Relaxed structures from a DFT study of these cases:
- solid C3H9NOSi (SMILES CC(C)=NO[SiH3]); molecular crystal, 4 formula units per primitive cell
- gaseous C3H9NOSi (SMILES CC(C)=NO[SiH3]); 4 formula units per primitive cell

They can include metastable forms, forms that only their symmetry keeps from distorting, and reference structures, such as a clean host or a free molecule. Many lattices were held, and may come from another functional.

The crystal (C3H9NOSi), relaxed in rev-vdW-DF2 with the lattice free:
{"group": "P2_1/c", "cell": {"a": 8.291, "b": 7.368, "c": 9.495, "beta": 92.28}, "sites": [["C", "4e", 0.05, 0.183, 0.6255], ["C", "4e", 0.13, 0.6963, 0.8932], ["C", "4e", 0.1993, 0.6438, 0.4712], ["H", "4e", 0.0862, 0.0554, 0.6778], ["H", "4e", 0.0972, 0.2014, 0.1888], ["H", "4e", 0.1066, 0.1889, 0.5224], ["H", "4e", 0.1534, 0.6399, 0.5787], ["H", "4e", 0.1587, 0.517, 0.419], ["H", "4e", 0.3314, 0.6465, 0.4783], ["H", "4e", 0.3594, 0.5748, 0.189], ["H", "4e", 0.4082, 0.233, 0.869], ["H", "4e", 0.4119, 0.1183, 0.1381], ["N", "4e", 0.2102, 0.5659, 0.8389], ["O", "4e", 0.3832, 0.5863, 0.8575], ["Si", "4e", 0.4641, 0.1055, 0.2894]]}

A free molecule (3 C, 9 H, 1 N, 1 O and 1 Si atoms), relaxed in rev-vdW-DF2:
15
pbc="F F F"
H 0.633 -0.114 -2.515
H 0.19 1.344 -1.571
H 1.883 0.757 -1.619
H 1.101 -2.236 0.637
H 1.203 -2.342 -1.149
H 2.456 -1.469 -0.25
H -2.991 0.036 1.733
H -1.268 1.237 2.969
H -2.733 2.453 1.427
N -0.254 -0.199 0.548
O -0.983 1.03 0.369
C 0.584 -0.426 -0.401
C 0.824 0.452 -1.589
C 1.377 -1.693 -0.275
Si -2.024 1.169 1.686

A free molecule (3 C, 9 H, 1 N, 1 O and 1 Si atoms), relaxed in rev-vdW-DF2:
15
pbc="F F F"
H -1.955 0.308 -0.939
H -1.945 -0.97 0.273
H -2.554 0.658 0.715
H -0.684 1.195 2.554
H 0.857 1.706 1.793
H -0.694 2.481 1.335
H 2.611 -2.178 -0.548
H 1.391 -2.5 -2.649
H 2.597 -0.41 -2.224
N 0.655 0.02 0.015
O 0.339 -0.949 -1.004
C -0.412 0.509 0.54
C -1.8 0.113 0.134
C -0.211 1.53 1.616
Si 1.806 -1.514 -1.612
